Relaxed surfaces of Ga2Ti8C4Bi3 (R3m)

Miller indices refer to the conventional cell with roughly a = 6.2 Å, c = 49.9 Å. A slab's termination, or an adsorbate's site, needn't be the most stable one. Unless it was free, the lattice is the bulk crystal's, which may come from another functional.

A (0001) slab with Cl added as an adsorbate (6 Bi, 8 C, 1 Cl, 4 Ga and 16 Ti atoms, net moment 0.9 μB), relaxed in r2SCAN with the first 19 atoms held:
35
Lattice="6.2449 0 0 -3.1224 5.4082 0 0 0 28.4448" pbc="T T F"
Bi -1.549 2.711 6.11
Bi 1.549 2.711 6.11
Bi 0 5.394 6.11
Ti 0 1.795 8.555
Ti 3.122 1.803 8.556
Ti -1.568 4.511 8.555
Ti 1.568 4.511 8.555
C 1.563 0.902 9.671
C 4.682 0.902 9.671
C 0 3.605 9.654
C 3.122 3.604 9.671
Ti 0 0 10.812
Ti 3.122 0.001 10.803
Ti 1.562 2.703 10.803
Ti 4.682 2.703 10.803
Ga 0 1.811 12.973
Ga 3.122 1.803 12.973
Ga -1.554 4.503 12.973
Ga 1.554 4.503 12.973
Ti 0 0 15.129
Ti 3.122 0.001 15.145
Ti 1.562 2.704 15.145
Ti 4.683 2.704 15.145
C 1.561 0.902 16.274
C 4.683 0.902 16.274
C 0 3.605 16.261
C 3.122 3.605 16.274
Ti 0 1.81 17.384
Ti 3.122 1.803 17.394
Ti -1.555 4.503 17.384
Ti 1.555 4.503 17.384
Cl 0 0 18.977
Bi 3.122 0.011 19.918
Bi 1.571 2.699 19.918
Bi 4.674 2.699 19.918

A (0001) slab with OH added as an adsorbate (6 Bi, 8 C, 4 Ga, 1 H, 1 O and 16 Ti atoms, net moment 0.9 μB), relaxed in r2SCAN with the first 19 atoms held:
36
Lattice="6.2449 0 0 -3.1224 5.4082 0 0 0 28.4448" pbc="T T F"
Bi -1.549 2.711 6.11
Bi 1.549 2.711 6.11
Bi 0 5.394 6.11
Ti 0 1.795 8.555
Ti 3.122 1.803 8.556
Ti -1.568 4.511 8.555
Ti 1.568 4.511 8.555
C 1.563 0.902 9.671
C 4.682 0.902 9.671
C 0 3.605 9.654
C 3.122 3.604 9.671
Ti 0 0 10.812
Ti 3.122 0.001 10.803
Ti 1.562 2.703 10.803
Ti 4.682 2.703 10.803
Ga 0 1.811 12.973
Ga 3.122 1.803 12.973
Ga -1.554 4.503 12.973
Ga 1.554 4.503 12.973
Ti 0 0 15.114
Ti -1.553 2.709 15.158
Ti 1.553 2.709 15.158
Ti 0 5.399 15.158
C 1.561 0.902 16.267
C 4.683 0.902 16.267
C 0 3.605 16.294
C 3.122 3.605 16.267
Ti 0 1.759 17.403
Ti 3.122 1.803 17.387
Ti -1.599 4.529 17.403
Ti 1.599 4.529 17.403
O 0 0 18.536
H 0.001 0 19.5
Bi 3.122 0.005 19.894
Bi 1.566 2.702 19.894
Bi 4.679 2.702 19.894

A (0001) slab (6 Bi, 8 C, 4 Ga and 16 Ti atoms, net moment 1.8 μB), relaxed in r2SCAN with the first 19 atoms held:
34
Lattice="6.2449 0 0 -3.1224 5.4082 0 0 0 28.4448" pbc="T T F"
Bi -1.549 2.711 6.11
Bi 1.549 2.711 6.11
Bi 0 5.394 6.11
Ti 0 1.795 8.555
Ti 3.122 1.803 8.556
Ti -1.568 4.511 8.555
Ti 1.568 4.511 8.555
C 1.563 0.902 9.671
C 4.682 0.902 9.671
C 0 3.605 9.654
C 3.122 3.604 9.671
Ti 0 0 10.812
Ti 3.122 0.001 10.803
Ti 1.562 2.703 10.803
Ti 4.682 2.703 10.803
Ga 0 1.811 12.973
Ga 3.122 1.803 12.973
Ga -1.554 4.503 12.973
Ga 1.554 4.503 12.973
Ti 0 0 15.138
Ti -1.56 2.705 15.153
Ti 1.56 2.705 15.153
Ti 0 5.407 15.153
C 1.563 0.902 16.278
C 4.682 0.902 16.278
C 0 3.605 16.301
C 3.122 3.603 16.278
Ti 0 1.791 17.393
Ti 3.122 1.803 17.392
Ti -1.571 4.513 17.393
Ti 1.571 4.513 17.393
Bi -1.551 2.71 19.855
Bi 1.551 2.71 19.855
Bi 0 5.397 19.855
